Relaxed crystal structures

LaFeB (P4/nmm), relaxed in r2SCAN+rVV10:
{"group": "P4/nmm", "origin": 2, "cell": {"a": 3.445, "c": 9.234}, "sites": [["La", "2c", 0.25, 0.25, 0.2915], ["Fe", "2a", 0.75, 0.25, 0], ["B", "2c", 0.25, 0.25, 0.8714]]}

MnRhBi3 (Cmmm), relaxed in r2SCAN+rVV10:
{"group": "Cmmm", "cell": {"a": 8.857, "b": 13.764, "c": 4.106}, "sites": [["Mn", "2a", 0, 0, 0], ["Mn", "2c", 0.5, 0, 0.5], ["Rh", "4g", 0.3011, 0, 0], ["Bi", "4i", 0, 0.3412, 0], ["Bi", "8q", 0.1918, 0.1219, 0.5]]}
